Relaxed crystal structures

Mn5FeGa2 (P-4m2), relaxed in r2SCAN:
{"group": "P-4m2", "cell": {"a": 3.748, "c": 7.452}, "sites": [["Fe", "1a", 0, 0, 0], ["Mn", "1b", 0.5, 0.5, 0], ["Mn", "1c", 0.5, 0.5, 0.5], ["Mn", "1d", 0, 0, 0.5], ["Ga", "2g", 0, 0.5, 0.2485], ["Mn", "2g", 0, 0.5, 0.7483]]}
